Relaxed crystal structures

Zr2TaC2 (R-3m), relaxed in r2SCAN:
{"group": "R-3m", "cell": {"a": 3.265, "c": 23.676}, "sites": [["Ta", "3a", 0, 0, 0], ["Zr", "6c", 0, 0, 0.2264], ["C", "6c", 0, 0, 0.387]]}
